Relaxed surfaces of AlTa2 (P42/mnm)

Miller indices refer to the conventional cell with roughly a = 9.9 Å, c = 5.2 Å. A slab's termination, or an adsorbate's site, needn't be the most stable one. Unless it was free, the lattice is the bulk crystal's, which may come from another functional.

A (001) slab (20 Al and 40 Ta atoms), relaxed in r2SCAN:
60
Lattice="9.904 0 0 0 9.904 0 0 0 25.2577" pbc="T T F"
Ta 6.4 3.504 7.619
Ta 3.504 6.4 7.619
Al 7.3 0.672 8.71
Al 9.232 2.604 8.71
Al 0.672 7.3 8.71
Al 2.604 9.232 8.71
Al 0 0 8.848
Ta 4.638 1.329 8.874
Ta 1.329 4.638 8.874
Ta 8.575 5.266 8.874
Ta 5.266 8.575 8.874
Ta 3.976 3.976 8.972
Ta 5.928 5.928 8.972
Ta 1.867 1.867 9.844
Ta 8.037 8.037 9.844
Ta 6.792 3.112 10.086
Ta 3.112 6.792 10.086
Ta 6.231 0.328 11.308
Ta 8.887 1.017 11.323
Ta 9.576 3.673 11.308
Ta 0.328 6.231 11.308
Ta 1.017 8.887 11.323
Ta 3.673 9.576 11.308
Al 4.291 2.357 11.406
Al 2.357 4.291 11.406
Al 4.952 4.952 11.441
Al 7.547 5.613 11.406
Al 5.613 7.547 11.406
Ta 1.776 1.776 12.527
Ta 8.128 8.128 12.527
Ta 6.728 3.176 12.731
Ta 3.176 6.728 12.731
Al 0 0 13.816
Al 7.309 0.661 13.851
Al 9.243 2.595 13.851
Ta 3.935 3.935 13.935
Ta 5.969 5.969 13.935
Al 0.661 7.309 13.851
Al 2.595 9.243 13.851
Ta 4.624 1.279 13.95
Ta 1.279 4.624 13.95
Ta 8.625 5.28 13.95
Ta 5.28 8.625 13.95
Ta 1.84 1.84 15.172
Ta 8.064 8.064 15.172
Ta 6.819 3.085 15.414
Ta 3.085 6.819 15.414
Ta 8.928 0.976 16.286
Ta 0.976 8.928 16.286
Ta 6.281 0.314 16.384
Ta 9.59 3.623 16.384
Al 4.952 4.952 16.41
Ta 0.314 6.281 16.384
Ta 3.623 9.59 16.384
Al 4.28 2.348 16.548
Al 2.348 4.28 16.548
Al 7.556 5.624 16.548
Al 5.624 7.556 16.548
Ta 1.448 1.448 17.639
Ta 8.456 8.456 17.639

A (301) slab (40 Al and 80 Ta atoms), relaxed in r2SCAN with the first 42 atoms held:
120
Lattice="9.904 0 0 0 18.4485 0 0 0 26.0248" pbc="T T F"
Al 4.952 8.284 11.314
Al 0 17.509 11.314
Ta 1.012 1.792 11.853
Ta 8.107 3.3 11.882
Al 0.658 4.832 11.907
Al 7.55 7.931 11.869
Ta 3.94 11.016 11.853
Ta 6.749 12.524 11.882
Al 4.294 14.056 11.907
Al 7.306 17.156 11.869
Ta 3.155 6.218 12.129
Ta 1.797 15.442 12.129
Ta 3.673 1.438 12.409
Ta 0.353 7.598 12.393
Ta 1.279 10.662 12.409
Ta 4.599 16.822 12.393
Ta 6.231 1.059 13.004
Ta 5.305 4.124 13.021
Ta 8.625 10.284 13.004
Ta 9.551 13.348 13.021
Ta 8.107 5.504 13.285
Ta 6.749 14.728 13.285
Al 2.598 3.79 13.545
Al 5.61 6.89 13.506
Ta 3.155 8.422 13.531
Al 2.354 13.015 13.545
Al 9.247 16.114 13.506
Ta 1.797 17.646 13.531
Ta 8.892 0.706 13.56
Ta 5.964 9.93 13.56
Al 0 3.437 14.099
Al 4.952 12.662 14.099
Ta 1.012 6.169 14.638
Ta 3.94 15.393 14.638
Al 7.306 3.084 14.654
Ta 8.107 7.677 14.667
Al 0.658 9.209 14.693
Al 7.55 12.309 14.654
Ta 6.749 16.901 14.667
Al 4.294 18.434 14.693
Ta 1.797 1.371 14.914
Ta 3.155 10.595 14.914
Ta 9.498 4.928 7.705
Ta 5.358 14.153 7.705
Ta 6.907 5.859 7.84
Al 9.055 7.598 7.825
Ta 7.949 15.083 7.84
Al 5.801 16.822 7.825
Al 2.367 4.381 8.078
Ta 1.651 8.631 8.114
Al 2.585 13.605 8.078
Ta 3.301 17.855 8.114
Ta 5.755 1.161 8.197
Ta 9.101 10.385 8.197
Al 4.911 3.955 8.463
Al 0.041 13.179 8.463
Al 0.665 0.409 9.024
Al 4.287 9.633 9.024
Al 7.529 3.507 9.062
Ta 3.997 6.669 9.091
Al 7.327 12.731 9.062
Ta 0.955 15.894 9.091
Ta 6.696 8.004 9.178
Ta 8.16 17.228 9.178
Ta 3.178 1.785 9.306
Ta 1.774 11.009 9.306
Ta 0.348 3.252 9.618
Ta 1.287 6.343 9.626
Ta 4.604 12.476 9.618
Ta 3.665 15.568 9.626
Ta 8.61 5.899 10.192
Ta 6.246 15.123 10.192
Ta 9.558 8.994 10.26
Ta 5.298 18.218 10.26
Ta 8.079 1.115 10.469
Ta 6.777 10.339 10.469
Al 5.594 2.541 10.717
Al 9.262 11.765 10.717
Ta 3.141 3.989 10.769
Ta 5.915 5.528 10.763
Al 2.382 8.663 10.778
Ta 1.811 13.213 10.769
Ta 8.941 14.752 10.763
Al 2.57 17.888 10.778
Ta 4.619 2.755 15.245
Ta 3.658 5.795 15.233
Ta 0.333 11.979 15.245
Ta 1.294 15.02 15.233
Ta 6.258 5.413 15.791
Ta 5.306 8.508 15.835
Ta 8.598 14.638 15.791
Ta 9.55 17.732 15.835
Ta 6.728 0.723 16.139
Ta 8.128 9.947 16.139
Al 2.565 8.14 16.238
Al 2.387 17.365 16.238
Al 9.213 2.134 16.3
Ta 1.76 3.621 16.343
Ta 8.967 5.067 16.307
Al 5.643 11.358 16.3
Ta 3.192 12.845 16.343
Ta 5.889 14.291 16.307
Al 9.88 7.787 16.933
Al 4.976 17.012 16.933
Ta 3.783 1.35 17.215
Ta 1.169 10.575 17.215
Ta 6.681 3.132 17.319
Ta 8.175 12.356 17.319
Al 7.373 7.223 17.462
Al 7.483 16.447 17.462
Al 4.143 4.239 17.632
Ta 1.917 5.887 17.588
Al 0.809 13.463 17.632
Ta 3.035 15.111 17.588
Ta 1.171 0.764 17.774
Ta 4.587 7.039 17.826
Ta 3.781 9.988 17.774
Ta 0.365 16.264 17.826
Ta 8.514 0.367 18.197
Ta 6.342 9.591 18.197

A (221) slab (40 Al and 80 Ta atoms), relaxed in r2SCAN with the first 46 atoms held:
120
Lattice="14.0064 0 0 7.0032 12.5186 0 0 0 26.3319" pbc="T T F"
Al 1.372 1.245 11.352
Ta 4.156 1.219 11.39
Ta 9.85 1.219 11.39
Al 12.634 1.245 11.352
Ta 11.658 10.576 11.438
Ta 16.354 10.576 11.438
Ta 11.465 5.75 11.615
Ta 16.548 5.75 11.615
Al 4.701 3.915 12.032
Al 9.305 3.915 12.032
Ta 14.006 3.883 12.081
Ta 7.003 2.179 12.271
Ta 5.573 6.833 12.346
Ta 8.434 6.833 12.346
Al 14.006 6.833 12.346
Ta 7.003 11.488 12.422
Ta 14.006 9.784 12.612
Al 9.305 9.751 12.66
Al 18.708 9.751 12.66
Ta 11.465 7.916 13.077
Ta 16.548 7.916 13.077
Ta 2.348 3.09 13.255
Ta 11.658 3.09 13.255
Ta 9.85 12.447 13.302
Al 12.634 12.421 13.341
Al 15.379 12.421 13.341
Ta 18.163 12.447 13.302
Ta 7.003 4.344 13.732
Al 7.003 8.983 13.797
Ta 14.006 1.104 13.863
Ta 4.655 2.358 14.34
Ta 9.351 2.358 14.34
Ta 4.156 5.52 14.292
Ta 9.85 5.52 14.292
Al 12.634 5.545 14.254
Al 15.379 5.545 14.254
Ta 11.465 10.051 14.518
Ta 16.548 10.051 14.518
Al 4.701 8.216 14.935
Al 9.305 8.216 14.935
Ta 14.006 8.183 14.983
Ta 7.003 6.479 15.173
Ta 8.434 11.134 15.249
Al 14.006 11.134 15.249
Ta 19.579 11.134 15.249
Ta 14.006 3.27 15.324
Al 12.659 3.982 7.598
Al 15.354 3.982 7.598
Ta 4.982 6.872 7.637
Ta 9.025 6.872 7.637
Ta 4.08 4.203 7.663
Ta 9.926 4.203 7.663
Ta 7.003 4.823 8.137
Ta 14.006 7.931 8.066
Al 7.003 0.627 8.168
Al 5.651 9.566 8.433
Al 8.356 9.566 8.433
Ta 11.353 9.372 8.489
Ta 16.66 9.372 8.489
Ta 11.497 6.393 8.623
Ta 16.516 6.393 8.623
Ta 2.556 1.336 8.797
Ta 11.45 1.336 8.797
Al 11.791 12.201 9.123
Al 16.222 12.201 9.123
Ta 7.003 12.115 9.342
Al 14.006 2.554 9.412
Ta 14.006 10.304 9.401
Ta 5.517 2.619 9.47
Ta 8.49 2.619 9.47
Ta 7.003 7.157 9.581
Ta 14.006 5.526 9.747
Al 4.752 5.482 9.891
Al 9.255 5.482 9.891
Ta 2.59 3.585 10.111
Ta 11.416 3.585 10.111
Ta 9.867 8.168 10.331
Ta 18.146 8.168 10.331
Ta 9.356 11.344 10.324
Ta 18.657 11.344 10.324
Al 12.642 8.116 10.489
Al 15.371 8.116 10.489
Al 7.003 4.682 10.936
Ta 14.006 12.467 10.902
Ta 7.003 9.337 10.975
Al 2.297 1.497 15.55
Ta 7.003 1.539 15.482
Al 11.71 1.497 15.55
Ta 11.519 12.229 16.018
Ta 16.494 12.229 16.018
Ta 2.901 4.176 16.224
Al 5.681 4.155 16.177
Al 8.326 4.155 16.177
Ta 11.106 4.176 16.224
Ta 11.67 7.447 16.232
Ta 16.343 7.447 16.232
Ta 7.003 8.734 16.622
Al 14.006 0.8 16.707
Ta 14.006 5.441 16.795
Ta 4.745 6.588 17.158
Ta 9.262 6.588 17.158
Ta 9.811 9.746 17.167
Ta 18.202 9.746 17.167
Al 12.644 9.909 17.156
Al 15.369 9.909 17.156
Ta 4.471 1.935 17.377
Ta 9.536 1.935 17.377
Ta 7.003 0.05 17.641
Al 9.36 12.499 17.842
Al 18.653 12.499 17.842
Ta 7.003 10.918 17.885
Ta 12.604 2.983 17.96
Ta 15.409 2.983 17.96
Ta 14.006 7.651 18.043
Ta 7.003 5.707 18.218
Al 7.003 2.824 18.308
Al 11.812 5.738 18.465
Al 16.201 5.738 18.465
Ta 4.54 4.263 18.617
Ta 9.466 4.263 18.617
